Relaxed structures from a DFT study of Ca on Sn's site in Zn2SnO4 (P4122)

They can include metastable forms and reference structures, such as a clean host or a free molecule. Learned potentials proposed many of the starting structures, and made any amorphous part.

A periodic cell (CaO64Sn15Zn32, charge -2), relaxed in r2SCAN:
112
Lattice="6.133 6.133 -8.6148 6.133 -6.133 -8.6148 -6.133 6.133 -8.6148" pbc="T T T"
Zn 4.768 6.141 -23.702
O 6.058 4.558 -23.618
O 4.552 3.219 -21.632
O 4.562 6.081 -21.594
O 7.704 3.204 -21.454
Zn 6.13 4.765 -21.539
O 2.936 4.57 -19.47
O 6.199 4.583 -19.453
O 6.186 1.57 -19.363
Sn 7.555 3.07 -19.384
O 9.046 1.582 -19.305
O 2.935 7.704 -19.301
Zn 4.587 4.543 -18.286
O 7.716 0.076 -17.296
O 7.731 2.946 -17.325
O 1.407 3.004 -17.346
O 1.56 6.194 -17.283
O 1.572 9.025 -17.321
O 10.681 0.076 -17.168
Zn 0.057 1.378 -17.229
Ca 3.066 1.36 -17.233
Zn 6.075 1.378 -17.235
Sn 9.199 1.456 -17.232
O 4.571 6.193 -17.182
Sn 3.066 7.551 -17.232
O 4.724 3.004 -17.121
Zn 1.543 4.543 -16.18
Zn 1.528 10.699 -16.177
Zn 7.672 4.565 -16.145
O 9.351 1.582 -15.158
O 3.197 7.704 -15.164
Zn 4.735 0.024 -15.099
O -0.053 1.57 -15.101
O 6.111 1.573 -15.101
Sn -1.423 3.069 -15.081
Sn 4.698 3.05 -15.094
Zn -1.389 6.135 -15.077
Zn 4.752 6.121 -15.082
O -0.074 7.705 -15.13
Sn -1.453 9.205 -15.074
O 6.08 -1.585 -14.988
O 9.322 -1.569 -15
O 3.286 1.572 -14.968
O -0.067 4.583 -15.01
O 3.195 4.569 -14.996
O 6.079 4.578 -14.995
Zn 1.606 1.567 -14.007
Zn 7.705 1.563 -14
Zn 1.554 7.695 -14.003
O 4.528 -2.938 -13.015
O -1.572 3.203 -13.011
O 4.577 3.246 -12.994
O -1.565 6.073 -12.989
O 4.55 6.089 -12.986
O 7.687 -2.887 -12.858
Sn 3.062 -1.435 -12.928
Zn 6.136 -1.37 -12.925
Sn 9.195 -1.432 -12.919
O 1.565 -0.06 -12.861
O 4.571 -0.079 -12.95
O 7.715 -0.044 -12.864
Sn -3.063 4.698 -12.922
Sn 3.068 4.702 -12.93
Zn 0.002 4.765 -12.923
Zn 6.129 4.763 -12.923
O 1.569 6.082 -12.87
O 1.58 3.218 -12.833
O 7.736 3.196 -12.834
Zn 4.595 1.577 -11.887
Zn -1.553 1.561 -11.846
Zn -1.606 7.701 -11.843
Zn 4.558 7.696 -11.849
O 2.928 -1.577 -10.855
O 6.185 -1.555 -10.854
O -3.176 4.529 -10.859
O 6.185 4.548 -10.861
O 2.943 4.564 -10.851
O -3.287 7.705 -10.884
O 6.153 -4.559 -10.75
Sn 7.567 -3.08 -10.76
Zn 1.389 0.002 -10.773
Zn 7.512 -0.012 -10.768
Sn 1.453 3.073 -10.776
Sn 7.576 3.072 -10.771
O 0.074 4.557 -10.846
Zn 1.365 6.14 -10.763
O 0.074 1.571 -10.719
O 2.944 1.583 -10.689
O 6.198 1.567 -10.722
Zn 4.591 -1.567 -9.705
Zn -1.53 4.566 -9.673
Zn 4.607 4.607 -9.688
O 1.571 0.063 -8.668
O 1.579 2.934 -8.706
O -4.759 6.041 -8.74
O 4.561 0.064 -8.566
Zn -0.001 1.375 -8.615
Sn 3.067 1.442 -8.618
Zn 6.133 1.376 -8.619
O 4.535 -3.187 -8.525
O -1.572 2.891 -8.529
O 4.554 2.935 -8.529
O -1.376 6.041 -8.498
Zn 1.524 4.606 -7.548
O -0.066 1.567 -6.514
O 3.189 1.583 -6.547
Sn -1.444 3.071 -6.464
O 3.204 -1.578 -6.38
O -2.958 4.529 -6.377
Zn 1.538 1.578 -5.351
O 1.561 -0.077 -4.287
Zn 1.396 0.026 -2.139

A periodic cell (CaO64Sn15Zn32), relaxed in r2SCAN:
112
Lattice="6.133 6.133 -8.6148 6.133 -6.133 -8.6148 -6.133 6.133 -8.6148" pbc="T T T"
Zn 4.798 6.147 -23.72
O 4.568 3.226 -21.65
O 4.587 6.081 -21.629
Zn 6.145 4.756 -21.544
O 7.701 3.185 -21.427
Zn 4.574 7.677 -20.471
O 2.941 4.564 -19.491
O 6.198 4.58 -19.454
Sn 7.549 3.066 -19.374
O 6.138 1.573 -19.263
O 9.041 1.57 -19.291
O 2.936 7.686 -19.308
Zn 4.596 4.585 -18.307
O 1.319 3.075 -17.4
O 7.636 0.115 -17.258
O 7.754 2.967 -17.307
O 1.554 6.178 -17.303
O 1.574 8.989 -17.332
O 10.76 0.115 -17.203
Sn 9.198 1.436 -17.231
Zn 6.202 1.608 -17.155
Ca 3.063 1.722 -17.23
O 4.575 6.177 -17.16
Sn 3.065 7.522 -17.231
O 4.808 3.073 -17.063
Zn 1.531 4.588 -16.156
Zn 1.595 10.51 -16.059
O -0.007 1.574 -15.199
O 9.356 1.57 -15.171
O 3.194 7.685 -15.154
O 5.975 -1.5 -15.095
Zn 4.574 0.032 -15.054
O 6.05 1.514 -15.133
Sn -1.419 3.066 -15.087
Zn 4.758 6.122 -15.064
Zn -1.37 6.151 -15.077
O -0.054 7.718 -15.131
Sn -1.441 9.212 -15.095
O -0.046 10.701 -15.052
O 9.338 -1.553 -15.027
O 3.28 1.608 -14.971
Sn 4.714 3.082 -15.008
O -0.068 4.581 -15.007
O 3.186 4.563 -14.97
O 6.096 4.585 -14.954
O 3.179 -1.656 -14.892
Zn 1.596 1.56 -13.976
Zn 7.691 1.555 -14.02
Zn 1.558 7.679 -13.989
O 4.575 -2.948 -12.98
Zn 6.139 -1.335 -12.982
O -1.571 3.184 -13.033
O -1.576 6.058 -12.991
O 4.548 6.088 -12.958
O 7.681 -2.874 -12.917
Sn 3.081 -1.46 -12.86
Sn 9.209 -1.419 -12.945
O 1.573 -0.075 -12.855
O 4.557 -0.069 -12.937
O 7.715 -0.045 -12.891
O 7.688 3.186 -12.866
O 4.582 3.26 -12.932
Sn 3.053 4.715 -12.901
Zn -0.014 4.756 -12.916
Zn 6.123 4.799 -12.866
O 1.562 3.225 -12.811
O 1.543 6.082 -12.833
Zn -1.598 7.694 -11.87
Zn 4.563 1.567 -11.846
Zn 4.572 7.687 -11.828
O -3.181 4.477 -10.955
O 6.165 -1.547 -10.894
O -3.282 7.741 -10.876
Sn 7.548 -3.051 -10.841
O 2.918 -1.583 -10.817
Zn 1.366 0.016 -10.769
Zn 7.503 -0.01 -10.785
Sn 7.576 3.048 -10.792
Sn 1.44 3.079 -10.751
O 0.043 4.568 -10.795
O 2.925 4.581 -10.821
O 6.289 4.634 -10.751
Zn -4.575 6.165 -10.795
O 6.214 -4.62 -10.714
O 0.053 1.585 -10.715
O 2.919 1.586 -10.68
O 6.188 1.57 -10.728
Zn 1.333 6.147 -10.742
Zn -1.597 4.377 -9.786
Zn 4.595 -1.522 -9.705
Zn 4.613 4.597 -9.7
Zn 6.059 -4.524 -8.694
O 1.563 0.081 -8.669
O 1.573 2.945 -8.688
O -3.823 5.746 -8.668
O 4.567 0.081 -8.563
Zn -0.006 1.377 -8.608
Zn 6.136 1.379 -8.623
Sn 3.064 1.452 -8.617
O -2.307 5.748 -8.562
O 4.509 -3.165 -8.54
O -1.576 2.856 -8.514
O 4.557 2.945 -8.544
Zn 1.534 -1.522 -7.528
Zn 1.516 4.598 -7.533
O 3.211 1.586 -6.552
O -0.06 1.569 -6.505
O 3.212 -1.583 -6.415
Sn -1.447 3.047 -6.439
Zn 1.566 1.566 -5.387
Sn 3.05 -1.46 -4.373
O 1.573 -0.069 -4.297

A periodic cell (CaO64Sn15Zn32, charge +2), relaxed in r2SCAN:
112
Lattice="6.133 6.133 -8.6148 6.133 -6.133 -8.6148 -6.133 6.133 -8.6148" pbc="T T T"
Zn 4.788 6.149 -23.718
O 4.565 3.224 -21.64
O 4.594 6.082 -21.636
Zn 6.143 4.744 -21.539
O 7.702 3.185 -21.431
Zn 4.584 7.673 -20.475
O 2.946 4.55 -19.489
O 6.201 4.587 -19.463
Sn 7.551 3.069 -19.378
O 6.133 1.572 -19.253
O 9.041 1.573 -19.29
O 2.941 7.688 -19.306
Zn 4.608 4.586 -18.311
O 1.323 3.072 -17.396
O 7.629 0.123 -17.268
O 7.751 2.976 -17.309
O 1.547 6.174 -17.311
O 1.568 8.981 -17.325
O 10.768 0.125 -17.194
Sn 9.197 1.445 -17.229
Zn 6.209 1.62 -17.154
Ca 3.058 1.71 -17.226
O 4.582 6.17 -17.152
Sn 3.066 7.51 -17.231
O 4.802 3.066 -17.066
Zn 1.519 4.592 -16.152
Zn 1.59 10.452 -16.013
O -0.003 1.573 -15.209
O 9.357 1.573 -15.17
O 3.189 7.689 -15.156
O 5.971 -1.485 -15.083
O 6.051 1.518 -15.139
Sn -1.421 3.07 -15.084
Zn 4.753 6.131 -15.062
Zn -1.385 6.157 -15.076
O -0.059 7.72 -15.138
Sn -1.451 9.214 -15.09
O 9.335 -1.544 -15.026
Zn 4.601 0.042 -15.008
O 3.294 1.575 -14.964
Sn 4.716 3.087 -15.013
O -0.072 4.589 -14.998
O 3.182 4.551 -14.975
O 6.097 4.595 -14.955
O -0.048 10.703 -15.038
O 3.19 -1.64 -14.896
Zn 1.584 1.549 -13.978
Zn 7.699 1.552 -14.017
Zn 1.548 7.675 -13.985
O 4.584 -2.944 -12.982
Zn 6.144 -1.358 -12.968
O -1.572 3.184 -13.031
O -1.579 6.053 -12.986
O 4.553 6.09 -12.97
O 7.673 -2.869 -12.912
Sn 3.08 -1.473 -12.854
Sn 9.214 -1.411 -12.946
O 1.576 -0.081 -12.86
O 4.57 -0.076 -12.929
O 7.71 -0.044 -12.879
O 7.68 3.188 -12.865
O 4.591 3.266 -12.934
Zn -0.013 4.745 -12.921
Sn 3.05 4.722 -12.903
Zn 6.119 4.777 -12.879
O 1.565 3.225 -12.822
O 1.537 6.083 -12.827
Zn -1.588 7.682 -11.867
Zn 4.57 1.57 -11.837
Zn 4.566 7.686 -11.83
O -3.192 4.49 -10.954
O 6.166 -1.54 -10.894
O -3.296 7.707 -10.877
Sn 7.549 -3.047 -10.833
O 2.916 -1.572 -10.812
Zn 1.382 0.022 -10.77
Zn 7.508 -0.003 -10.787
Sn 7.577 3.047 -10.793
Sn 1.448 3.081 -10.757
O 0.046 4.57 -10.809
O 2.928 4.589 -10.823
O 6.292 4.649 -10.764
O 6.213 -4.616 -10.709
O 0.057 1.586 -10.708
O 2.925 1.589 -10.682
O 6.189 1.574 -10.72
Zn 1.343 6.149 -10.744
Zn -1.592 4.319 -9.834
Zn 4.589 -1.51 -9.7
Zn 4.612 4.611 -9.697
Zn 6.049 -4.509 -8.698
O 1.558 0.097 -8.666
O 1.57 2.956 -8.69
O 4.573 0.098 -8.565
Zn -0.004 1.391 -8.61
Zn 6.134 1.394 -8.622
Sn 3.065 1.47 -8.615
O -3.797 5.703 -8.649
O -2.342 5.706 -8.592
O 4.509 -3.155 -8.538
O -1.57 2.848 -8.522
O 4.561 2.957 -8.543
Zn 1.541 -1.511 -7.534
Zn 1.517 4.61 -7.536
O -0.059 1.573 -6.512
O 3.205 1.588 -6.548
O 3.213 -1.571 -6.42
Sn -1.448 3.047 -6.439
Zn 1.56 1.568 -5.395
Sn 3.05 -1.472 -4.38
O 1.56 -0.076 -4.301
Zn 1.533 0.04 -2.218

A periodic cell (CaO64Sn15Zn32, charge -1, atomic moments summing to 0.9 μB), relaxed in r2SCAN:
112
Lattice="6.133 6.133 -8.6148 6.133 -6.133 -8.6148 -6.133 6.133 -8.6148" pbc="T T T"
Zn 4.766 6.139 -23.699
O 6.06 4.559 -23.625
O 4.55 3.216 -21.637
O 4.563 6.078 -21.598
O 7.702 3.202 -21.46
Zn 6.129 4.765 -21.54
O 2.939 4.552 -19.47
O 6.2 4.577 -19.455
O 6.177 1.564 -19.355
Sn 7.555 3.064 -19.394
O 9.044 1.578 -19.306
O 2.938 7.703 -19.303
Zn 4.594 4.548 -18.288
O 1.405 2.991 -17.354
O 7.708 0.076 -17.294
O 7.723 2.935 -17.324
O 1.562 6.19 -17.291
O 1.575 9.032 -17.322
O 10.694 0.074 -17.18
Zn 0.034 1.402 -17.239
Ca 3.072 1.38 -17.233
Zn 6.105 1.405 -17.23
Sn 9.201 1.45 -17.236
O 4.572 6.19 -17.18
Sn 3.067 7.551 -17.236
O 4.781 -0.079 -17.105
O 4.733 2.995 -17.119
Zn 1.539 4.545 -16.185
Zn 1.522 10.688 -16.176
Zn 7.679 4.57 -16.146
O 9.357 1.577 -15.166
O 3.197 7.704 -15.169
Zn 4.738 0.03 -15.076
O -0.041 1.564 -15.117
O 6.117 1.576 -15.106
Sn -1.421 3.066 -15.077
Sn 4.705 3.057 -15.084
Zn -1.385 6.132 -15.082
Zn 4.753 6.124 -15.085
O -0.07 7.702 -15.134
Sn -1.452 9.199 -15.083
O 6.066 -1.567 -14.997
O 9.326 -1.57 -15.002
O 3.299 1.555 -14.972
O -0.064 4.577 -15.013
O 3.195 4.553 -15.004
O 6.085 4.58 -14.994
Zn 1.607 1.567 -14
Zn 7.713 1.559 -13.996
Zn 1.554 7.692 -14.008
O 4.528 -2.936 -13.023
O 4.577 -0.08 -12.965
O -1.569 3.201 -13.01
O 4.586 3.242 -12.99
O -1.566 6.071 -12.99
O 4.557 6.084 -12.993
O 7.681 -2.893 -12.87
Sn 3.061 -1.439 -12.932
Zn 6.14 -1.387 -12.925
Sn 9.195 -1.432 -12.921
O 1.568 -0.061 -12.865
O 7.712 -0.049 -12.864
Sn -3.058 4.695 -12.924
Sn 3.073 4.702 -12.938
Zn 6.128 4.748 -12.929
Zn 0.004 4.764 -12.926
O 1.571 6.079 -12.874
O 1.585 3.216 -12.832
O 7.739 3.199 -12.833
Zn 4.597 1.57 -11.88
Zn -1.605 7.699 -11.855
Zn 4.553 7.69 -11.859
Zn -1.55 1.557 -11.847
O 2.927 -1.584 -10.858
O 6.18 -1.554 -10.861
O -3.18 4.545 -10.851
O 2.941 4.562 -10.858
O 6.204 4.565 -10.858
O -3.298 7.688 -10.882
O 6.151 -4.56 -10.751
Sn 7.558 -3.075 -10.776
Zn 1.389 -0.001 -10.774
Zn 7.514 -0.012 -10.772
Sn 1.454 3.065 -10.771
Sn 7.582 3.066 -10.771
O 0.075 4.557 -10.844
Zn 1.367 6.138 -10.773
O 0.073 1.567 -10.72
O 2.947 1.577 -10.693
O 6.2 1.569 -10.722
Zn 4.587 -1.565 -9.707
Zn -1.521 4.558 -9.68
Zn 4.604 4.592 -9.7
O 1.572 0.059 -8.671
O 1.58 2.932 -8.705
O -4.774 6.053 -8.748
O 4.562 0.059 -8.569
Zn 0.002 1.373 -8.618
Sn 3.068 1.441 -8.62
Zn 6.134 1.373 -8.62
O 4.544 -3.2 -8.532
O -1.573 2.9 -8.535
O 4.557 2.933 -8.537
Zn 1.529 4.594 -7.546
O -0.065 1.57 -6.518
O 3.192 1.577 -6.55
Sn -1.446 3.067 -6.471
O 3.207 -1.584 -6.382
O -2.952 4.544 -6.39
Zn 1.542 1.569 -5.366
O 1.557 -0.079 -4.274
Zn 1.396 0.029 -2.16

A periodic cell (CaO64Sn15Zn32, charge +1, atomic moments summing to 0.9 μB), relaxed in r2SCAN:
112
Lattice="6.133 6.133 -8.6148 6.133 -6.133 -8.6148 -6.133 6.133 -8.6148" pbc="T T T"
Zn 4.794 6.149 -23.72
O 4.564 3.223 -21.644
O 4.59 6.079 -21.633
Zn 6.142 4.751 -21.54
O 7.703 3.186 -21.431
Zn 4.582 7.672 -20.477
O 2.943 4.549 -19.491
O 6.199 4.581 -19.459
Sn 7.549 3.065 -19.375
O 6.132 1.575 -19.258
O 9.039 1.57 -19.291
O 2.941 7.695 -19.308
Zn 4.605 4.593 -18.307
O 1.321 3.074 -17.399
O 7.634 0.118 -17.262
O 7.755 2.971 -17.308
O 1.553 6.178 -17.308
O 1.578 8.991 -17.333
O 10.762 0.119 -17.2
Sn 9.198 1.439 -17.231
Ca 3.065 1.741 -17.232
O 4.576 6.177 -17.154
Sn 3.065 7.513 -17.23
Zn 6.214 1.618 -17.149
O 4.809 3.074 -17.062
Zn 1.523 4.594 -16.155
Zn 1.588 10.442 -16.017
O -0.001 1.575 -15.203
O 9.358 1.569 -15.17
O 3.189 7.695 -15.153
O 5.967 -1.481 -15.094
O 6.056 1.522 -15.128
Sn -1.418 3.065 -15.086
Zn 4.756 6.129 -15.064
Zn -1.373 6.152 -15.078
O -0.057 7.722 -15.131
Sn -1.45 9.212 -15.091
O 9.335 -1.551 -15.027
Zn 4.602 0.049 -14.998
O 3.293 1.579 -14.976
Sn 4.724 3.088 -15.009
O 3.186 4.549 -14.972
O -0.069 4.581 -15.002
O 6.101 4.593 -14.955
O -0.048 10.701 -15.045
O 3.189 -1.633 -14.901
Zn 1.591 1.553 -13.975
Zn 7.701 1.553 -14.013
Zn 1.549 7.673 -13.983
O 4.576 -2.941 -12.985
Zn 6.143 -1.348 -12.968
O -1.573 3.185 -13.03
O -1.579 6.054 -12.987
O 4.549 6.086 -12.965
O 7.675 -2.869 -12.913
Sn 3.08 -1.463 -12.854
Sn 9.214 -1.416 -12.949
O 1.577 -0.078 -12.86
O 4.566 -0.07 -12.927
O 7.715 -0.047 -12.882
O 7.688 3.192 -12.862
O 4.587 3.264 -12.934
Sn 3.05 4.717 -12.9
Zn -0.011 4.751 -12.921
Zn 6.12 4.785 -12.879
O 1.566 3.223 -12.817
O 1.541 6.08 -12.829
Zn -1.592 7.686 -11.872
Zn 4.567 1.573 -11.836
Zn 4.563 7.686 -11.834
O 6.16 -1.54 -10.892
O -3.192 4.501 -10.947
O -3.297 7.711 -10.873
Sn 7.538 -3.045 -10.838
O 2.915 -1.582 -10.817
Zn 1.371 0.018 -10.768
Zn 7.505 -0.004 -10.783
Sn 1.447 3.077 -10.755
Sn 7.574 3.05 -10.793
O 0.046 4.568 -10.801
O 2.927 4.582 -10.821
O 6.295 4.652 -10.753
O 6.208 -4.612 -10.719
O 0.054 1.588 -10.715
O 2.923 1.586 -10.682
O 6.19 1.578 -10.724
Zn 1.336 6.15 -10.743
Zn -1.592 4.309 -9.831
Zn 4.584 -1.517 -9.699
Zn 4.609 4.603 -9.695
Zn 6.049 -4.514 -8.698
O 1.564 0.084 -8.671
O 1.572 2.949 -8.69
O 4.566 0.084 -8.561
Zn -0.002 1.376 -8.611
Zn 6.131 1.377 -8.621
Sn 3.065 1.454 -8.616
O -3.792 5.721 -8.64
O -2.341 5.721 -8.59
O 4.507 -3.162 -8.539
O -1.58 2.858 -8.514
O 4.558 2.949 -8.542
Zn 1.545 -1.517 -7.533
Zn 1.518 4.603 -7.538
O -0.06 1.577 -6.508
O 3.208 1.587 -6.55
O 3.215 -1.583 -6.415
Sn -1.445 3.05 -6.439
Zn 1.563 1.572 -5.397
Sn 3.051 -1.463 -4.378
O 1.564 -0.071 -4.306
Zn 1.528 0.049 -2.236

A periodic cell (CaO160Sn39Zn80, charge -2), relaxed in r2SCAN:
280
Lattice="6.133 12.266 -8.6148 6.133 12.266 8.6148 12.266 -6.133 -8.6148" pbc="T T T"
Zn 17.044 6.134 -15.081
O 18.346 7.698 -15.085
O 16.805 3.194 -12.996
O 16.827 6.071 -12.967
O 16.82 9.342 -13
Sn 15.33 4.699 -12.923
O 13.828 6.071 -12.87
Zn 18.404 10.89 -12.919
O 13.855 9.326 -12.848
O 19.968 9.354 -12.822
Zn 16.849 7.696 -11.854
O 15.185 4.557 -10.851
O 12.334 10.676 -10.86
O 15.196 10.678 -10.857
Zn 13.642 -0.018 -10.761
Sn 13.695 3.061 -10.774
O 12.323 4.562 -10.825
Zn 13.64 6.127 -10.768
Sn 13.704 9.189 -10.778
Sn 19.832 9.206 -10.765
O 18.458 10.707 -10.811
Zn 19.781 12.27 -10.769
O 12.322 1.565 -10.716
O 15.192 1.586 -10.685
O 12.327 7.688 -10.721
O 15.197 7.705 -10.687
O 18.457 7.704 -10.707
O 18.464 13.839 -10.717
O 21.334 13.853 -10.686
Zn 10.706 4.568 -9.696
Zn 16.832 4.582 -9.696
Zn 10.739 10.699 -9.672
Zn 16.832 10.717 -9.698
O 13.68 -3.133 -8.723
O 13.827 0.077 -8.663
O 13.84 2.934 -8.703
O 13.828 6.195 -8.67
O 7.707 9.016 -8.698
O 13.84 9.065 -8.704
O 7.514 12.172 -8.736
O 13.855 12.328 -8.686
O 19.975 12.333 -8.668
O 19.981 15.196 -8.699
Zn 12.332 -4.759 -8.599
O 10.704 0.052 -8.559
Zn 12.266 1.374 -8.615
Sn 15.331 1.436 -8.617
O 10.704 6.171 -8.559
O 16.827 6.197 -8.562
Sn 9.203 7.546 -8.616
Zn 12.261 7.512 -8.613
Zn 18.397 7.513 -8.611
Sn 15.326 7.572 -8.615
O 16.841 12.332 -8.568
Zn 12.207 13.642 -8.62
Zn 18.404 13.643 -8.616
Sn 15.334 13.703 -8.624
Sn 21.476 13.708 -8.619
O 10.689 2.922 -8.532
O 10.698 9.016 -8.527
O 16.816 9.065 -8.536
O 10.891 12.171 -8.488
O 16.834 15.195 -8.537
Zn 13.814 -1.583 -7.561
Zn 7.669 10.699 -7.555
Zn 7.687 4.563 -7.543
Zn 13.818 4.573 -7.545
Zn 13.785 10.733 -7.54
Zn 19.957 10.714 -7.536
Zn 19.959 16.842 -7.542
O 9.341 -4.557 -6.536
Sn 10.847 -3.069 -6.459
Zn 10.89 -0.004 -6.458
O 9.338 1.574 -6.546
O 12.206 1.567 -6.511
O 15.465 1.586 -6.548
Sn 10.832 3.064 -6.462
Zn 10.887 6.131 -6.457
Zn 17.023 6.138 -6.461
O 6.071 7.692 -6.511
O 9.342 7.686 -6.542
O 12.203 7.69 -6.508
O 15.465 7.713 -6.549
O 18.337 7.709 -6.515
Sn 4.698 9.195 -6.453
Sn 10.827 9.198 -6.46
Sn 16.958 9.207 -6.466
Zn 10.878 12.284 -6.477
Zn 17.014 12.27 -6.464
O 12.247 13.835 -6.482
O 15.487 13.841 -6.549
O 18.345 13.837 -6.519
O 21.604 13.844 -6.549
Sn 10.832 15.315 -6.466
Sn 16.967 15.333 -6.467
Zn 17.016 18.393 -6.462
O 9.338 -1.58 -6.376
O 12.202 -1.554 -6.387
O 9.336 4.546 -6.38
O 12.206 4.563 -6.408
O 15.462 4.555 -6.383
O 9.312 10.648 -6.365
O 6.065 10.683 -6.369
O 12.224 10.666 -6.35
O 15.458 10.691 -6.381
O 18.33 10.709 -6.424
O 12.214 16.845 -6.366
O 15.469 16.816 -6.379
O 18.34 16.834 -6.41
O 21.596 16.812 -6.373
O 9.426 13.831 -6.349
Zn 7.688 1.551 -5.386
Zn 13.828 1.55 -5.388
Zn 7.697 7.688 -5.391
Zn 13.821 7.693 -5.387
Zn 7.745 13.826 -5.385
Zn 13.837 13.815 -5.385
Zn 19.961 13.821 -5.39
Zn 19.963 19.95 -5.395
O 10.701 -0.058 -4.355
O 4.563 3.218 -4.404
O 10.691 3.205 -4.393
O 16.811 3.204 -4.402
O 4.564 6.076 -4.369
O 10.698 6.064 -4.356
O 16.819 6.078 -4.38
O 10.674 9.317 -4.384
O 16.808 9.335 -4.404
O 16.832 12.208 -4.37
O 10.718 15.513 -4.356
O 16.828 15.471 -4.394
O 16.831 18.334 -4.362
O 10.692 18.356 -4.355
Zn 6.134 -1.38 -4.315
Sn 9.2 -1.433 -4.309
O 7.701 -0.064 -4.261
Sn 9.194 4.695 -4.309
Sn 15.329 4.701 -4.31
Zn 6.127 4.756 -4.308
Zn 12.265 4.755 -4.306
O 7.699 6.072 -4.259
O 13.827 6.072 -4.256
O 19.946 9.38 -4.251
Sn 9.198 10.828 -4.307
Sn 15.336 10.828 -4.305
Zn 6.131 10.889 -4.3
Zn 12.27 10.884 -4.301
Zn 18.406 10.888 -4.312
O 10.715 12.174 -4.315
O 19.972 12.222 -4.258
Sn 9.203 16.966 -4.31
Zn 12.257 17.024 -4.302
Sn 15.33 16.959 -4.309
Zn 18.397 17.02 -4.31
O 13.834 -0.052 -4.243
O 7.715 3.2 -4.232
O 13.842 3.205 -4.225
O 7.706 9.325 -4.215
O 13.85 9.328 -4.214
O 7.694 12.197 -4.229
O 13.846 12.204 -4.235
O 13.863 15.46 -4.214
O 19.971 15.473 -4.227
O 13.836 18.336 -4.249
Zn 10.709 13.834 -3.257
Zn 4.52 1.555 -3.231
Zn 10.71 1.56 -3.232
Zn 4.57 7.678 -3.225
Zn 10.707 7.686 -3.231
Zn 16.84 7.693 -3.238
Zn 16.845 13.821 -3.239
Zn 10.719 19.967 -3.236
Zn 16.841 19.959 -3.236
O 2.843 1.568 -2.258
Sn 7.552 3.056 -2.157
Sn 13.707 3.072 -2.154
O 2.934 4.576 -2.236
O 6.197 4.572 -2.225
O 9.059 4.55 -2.244
O 12.328 4.568 -2.207
O 15.202 4.558 -2.238
Zn 7.505 6.125 -2.153
Zn 13.65 6.134 -2.152
Sn 7.56 9.193 -2.152
O 6.187 10.696 -2.199
O 9.055 10.676 -2.228
O 12.331 10.691 -2.194
O 15.203 10.679 -2.231
O 18.45 10.712 -2.245
Zn 7.509 12.266 -2.153
Zn 13.643 12.26 -2.153
Sn 13.701 15.326 -2.154
O 9.057 16.833 -2.228
O 12.336 16.833 -2.193
O 15.2 16.813 -2.236
Zn 13.646 18.401 -2.156
Sn 13.708 21.466 -2.152
Zn 7.488 -0.009 -2.145
O 6.186 1.558 -2.14
O 9.065 1.58 -2.082
O 6.189 7.694 -2.096
O 9.056 7.7 -2.068
O 12.323 7.695 -2.099
O 15.185 7.7 -2.068
O 18.421 7.705 -2.127
Sn 13.705 9.194 -2.149
Sn 19.835 9.184 -2.139
O 12.325 13.83 -2.097
O 15.202 13.84 -2.068
O 9.061 13.851 -2.066
O 12.33 19.961 -2.101
O 15.198 19.955 -2.073
Zn 10.7 4.573 -1.087
Zn 16.883 4.601 -1.075
Zn 10.702 10.709 -1.085
Zn 16.875 10.689 -1.075
Zn 10.705 16.845 -1.085
Zn 4.585 4.544 -1.045
O 7.744 2.937 -0.097
O 13.826 6.193 -0.051
O 7.708 9.053 -0.081
O 13.834 9.051 -0.078
O 7.696 12.325 -0.054
O 13.833 12.319 -0.053
O 7.709 15.197 -0.08
O 13.849 15.183 -0.083
O 13.835 18.438 -0.054
Ca 3.07 1.349 0.003
O 7.695 6.183 -0.05
Zn 6.132 7.504 0.004
Zn 12.264 7.506 -0.002
Sn 9.195 7.555 0
Sn 15.336 7.565 0.006
Zn 12.265 13.639 -0.002
Sn 9.197 13.7 0.001
Sn 15.337 13.687 -0.002
Zn 12.275 19.773 0.001
O 4.723 2.998 0.118
O 4.568 6.208 0.05
O 10.698 6.186 0.05
O 16.816 6.193 0.074
O 4.548 9.07 0.08
O 10.682 9.054 0.079
O 16.79 9.068 0.098
O 10.696 12.323 0.054
O 10.686 15.196 0.082
O 10.704 18.461 0.051
O 10.694 21.335 0.088
Zn 7.659 4.555 1.08
Zn 7.687 10.704 1.074
Zn 13.829 10.698 1.073
Zn 4.748 6.114 2.147
O 6.068 7.698 2.099
O 9.339 7.7 2.067
O 12.203 7.692 2.098
Sn 4.695 9.199 2.149
Sn 10.832 9.196 2.148
O 9.332 13.848 2.07
O 12.205 13.832 2.092
O 3.199 4.573 2.242
O 6.066 10.698 2.195
O 9.336 10.675 2.228
O 12.208 10.693 2.196
Zn 10.885 12.263 2.154
Sn 10.828 15.334 2.153
O 9.339 16.83 2.232
O 12.208 16.83 2.2
Zn 10.886 18.394 2.153
Zn 7.689 7.682 3.227
Zn 7.688 13.835 3.266
O 10.691 9.326 4.211
O 10.704 12.194 4.229
Sn 9.198 10.827 4.307
Zn 6.129 10.889 4.304
O 7.684 12.177 4.321
Sn 9.195 16.963 4.315
O 7.722 9.317 4.386
O 9.091 10.649 6.367
O 6.178 10.67 6.353
Zn 7.527 12.289 6.482
